Relaxed surfaces of Ni4AsGe (Pmn21)

Miller indices refer to the conventional cell with roughly a = 3.6 Å, b = 5.8 Å, c = 7.0 Å. A slab's termination, or an adsorbate's site, needn't be the most stable one. Unless it was free, the lattice is the bulk crystal's, which may come from another functional.

A (010) slab (4 As, 4 Ge and 16 Ni atoms), relaxed in r2SCAN with the first 10 atoms held:
24
Lattice="3.5982 0 0 0 6.9558 0 0 0 25.1509" pbc="T T F"
Ni 0 0.168 10.48
As 0 2.363 10.934
As 1.799 5.841 11.132
Ni 1.799 3.645 11.586
Ni 1.799 0.944 12.352
Ni 0 5.509 12.799
Ni 0 2.819 13.222
Ge 1.799 4.125 13.918
Ge 0 0.648 13.956
Ni 1.799 6.296 14.652
Ni 0 5.267 7.558
Ge 1.799 3.943 7.722
Ge 0 0.551 8.01
Ni 0 2.79 8.381
Ni 1.799 6.202 8.858
Ni 1.799 1.698 9.572
Ni 0 4.61 10.095
Ni 1.799 1.935 14.895
Ni 0 4.651 15.376
Ni 0 0.214 16.229
Ni 1.799 3.667 16.732
As 1.799 5.897 16.986
As 0 2.481 17.216
Ni 1.799 1.199 17.451

A (010) slab (8 As, 8 Ge and 32 Ni atoms), relaxed in r2SCAN with the first 18 atoms held:
48
Lattice="6.9558 0 0 0 7.1964 0 0 0 25.5971" pbc="T T F"
Ni 0.168 0 10.927
Ni 0.168 3.598 10.927
As 2.363 0 11.38
As 2.363 3.598 11.38
As 5.841 1.799 11.578
As 5.841 5.397 11.578
Ni 3.645 1.799 12.032
Ni 3.645 5.397 12.032
Ni 0.944 1.799 12.799
Ni 0.944 5.397 12.799
Ni 5.509 0 13.245
Ni 5.509 3.598 13.245
Ni 2.819 0 13.668
Ni 2.819 3.598 13.668
Ge 0.648 0 14.402
Ge 4.125 1.799 14.365
Ge 0.648 3.598 14.402
Ge 4.125 5.397 14.365
Ge 3.806 5.397 7.61
Ni 1.433 5.397 7.657
Ni 5.188 3.655 8.017
Ni 5.188 7.139 8.017
Ge 0.506 0.114 8.425
Ge 0.506 3.484 8.425
Ge 3.932 1.799 8.483
Ni 2.786 3.712 8.812
Ni 2.786 7.082 8.812
Ni 6.18 1.799 9.298
Ni 6.218 5.397 9.286
Ni 1.742 1.799 9.996
Ni 1.657 5.397 10.151
Ni 4.604 0.029 10.525
Ni 4.604 3.569 10.525
Ni 6.32 1.799 15.069
Ni 6.321 5.397 15.065
Ni 1.941 1.799 15.332
Ni 1.93 5.397 15.385
Ni 4.715 3.602 15.813
Ni 4.715 7.193 15.813
Ni 0.242 3.659 16.688
Ni 0.242 7.136 16.688
Ni 3.675 1.799 17.108
Ni 3.707 5.397 17.096
As 5.925 1.799 17.417
As 5.926 5.397 17.417
As 2.433 3.649 17.465
As 2.433 7.146 17.465
Ni 1.223 1.799 17.853

A (120) slab (10 As, 10 Ge and 40 Ni atoms), relaxed in r2SCAN:
60
Lattice="6.9558 0 0 0 9.2481 0 0 0 24.1792" pbc="T T F"
As 1.121 2.278 6.976
Ge 2.785 6.998 7.008
Ni 3.303 1.914 7.477
Ni 2.356 4.414 7.457
Ni 1.514 9.133 7.471
Ni 0.651 6.471 7.566
Ni 4.089 8.788 7.669
As 4.565 3.799 7.839
Ni 6.784 4.043 7.757
Ge 6.293 8.332 7.892
Ni 4.833 6.268 8.025
Ni 6.104 1.492 8.078
Ge 2.85 0.56 9.299
As 1.11 5.11 9.329
Ni 1.485 2.642 9.513
Ni 2.489 7.357 9.511
Ni 3.365 4.807 9.719
Ni 0.618 0.08 9.795
Ni 4.2 2.434 9.773
Ni 6.755 6.954 9.901
Ni 4.948 9.092 10.205
Ni 6.027 4.379 10.34
Ge 6.343 1.972 10.376
As 4.585 6.645 10.351
Ge 2.882 3.355 11.485
As 1.11 7.925 11.558
Ni 2.568 0.961 11.657
Ni 1.478 5.482 11.746
Ni 3.297 7.615 12.008
Ni 0.699 2.91 12.057
Ni 4.177 5.193 12.122
Ni 6.775 0.489 12.171
Ni 4.956 2.622 12.433
Ni 6.046 7.142 12.522
As 4.588 0.179 12.621
Ge 6.36 4.748 12.695
As 1.107 1.459 13.829
Ni 2.549 3.724 13.839
Ge 2.865 6.132 13.804
Ni 1.47 8.259 13.974
Ni 3.277 1.15 14.279
Ni 0.722 5.67 14.406
Ni 4.096 8.023 14.385
Ni 6.843 3.296 14.46
Ni 5.967 0.746 14.668
Ni 4.963 5.462 14.667
As 4.588 2.993 14.851
Ge 6.328 7.543 14.88
Ni 2.626 6.611 16.101
Ni 1.355 1.836 16.154
As 1.087 4.305 16.34
Ge 2.815 9.019 16.287
Ni 3.306 4.06 16.422
Ni 0.611 8.564 16.51
Ni 4.129 1.632 16.614
Ni 5.833 3.689 16.722
Ni 6.781 6.189 16.702
Ni 4.992 8.218 16.708
Ge 6.263 1.105 17.171
As 4.599 5.825 17.203

A (011) slab (6 As, 6 Ge and 24 Ni atoms), relaxed in r2SCAN with the first 12 atoms held:
36
Lattice="3.5982 0 0 0 9.0622 0 0 0 26.345" pbc="T T F"
Ni 1.799 0.673 11.448
Ge 0 7.955 11.476
Ni 0 5.606 11.93
Ni 1.799 3.398 12.193
As 0 1.996 12.515
Ni 1.799 7.398 12.848
Ni 0 0.02 13.574
Ge 1.799 5.262 13.676
Ni 0 3.812 13.979
Ni 1.799 1.816 14.513
Ni 0 6.517 14.717
As 1.799 8.515 14.897
Ge 0 4.261 7.039
Ni 1.799 6.07 7.524
As 0 7.465 7.654
Ni 0 2.016 7.821
Ni 1.799 8.766 7.776
Ni 1.799 3.732 8.436
Ge 1.799 1.528 9.207
Ni 0 5.52 9.174
Ni 0 9.055 9.479
Ni 1.799 7.179 10.125
Ni 0 2.842 10.326
As 1.799 4.828 10.435
Ge 0 2.56 15.903
Ni 1.799 4.336 15.88
Ni 0 0.207 16.349
Ni 1.799 7.211 16.681
As 0 5.74 17.012
Ni 1.799 1.931 17.217
Ni 0 3.631 17.965
Ni 1.799 5.307 18.395
Ni 0 7.55 18.415
Ge 1.799 8.905 18.498
Ni 0 1.269 18.821
As 1.799 3.083 19.332

A (021) slab (8 As, 8 Ge and 32 Ni atoms), relaxed in r2SCAN with the first 23 atoms held:
48
Lattice="3.5982 0 0 0 15.0756 0 0 0 26.0472" pbc="T T F"
As 1.799 2.366 10.685
Ni 1.799 4.737 11.017
Ni 0 6.801 11.097
Ni 1.799 10.562 11.077
Ge 1.799 8.276 11.236
As 0 14.156 11.841
Ni 1.799 0.515 11.949
Ni 0 11.955 12.269
Ni 0 2.702 12.35
Ge 0 5.081 12.611
Ni 0 9.167 12.602
Ni 1.799 6.789 13.112
As 1.799 11.023 13.365
Ni 1.799 13.394 13.697
Ni 0 0.383 13.777
Ni 1.799 4.143 13.757
Ge 1.799 1.857 13.916
As 0 7.737 14.521
Ni 1.799 9.172 14.629
Ni 0 5.537 14.949
Ni 0 11.359 15.03
Ni 0 2.749 15.282
Ge 0 13.738 15.291
Ge 0 2.983 7.301
Ni 0 0.648 7.588
Ni 1.799 4.516 8.238
Ge 1.799 14.571 8.299
Ni 1.799 2.008 8.456
As 0 5.773 8.912
Ni 1.799 7.025 9.308
Ni 0 13.644 9.304
Ni 0 3.489 9.693
Ge 0 11.396 9.789
Ni 0 9.085 9.964
Ni 0 0.892 10.181
Ni 1.799 13.048 10.808
Ni 1.799 0.213 15.683
Ni 1.799 6.993 15.856
As 1.799 4.625 16.115
Ni 1.799 12.683 16.323
Ni 0 9.014 16.416
Ni 1.799 2.488 16.901
Ge 1.799 10.29 16.864
Ni 0 11.53 17.644
Ni 0 14.066 17.553
As 0 1.499 17.738
Ni 1.799 0.334 18.319
As 1.799 13.068 18.667
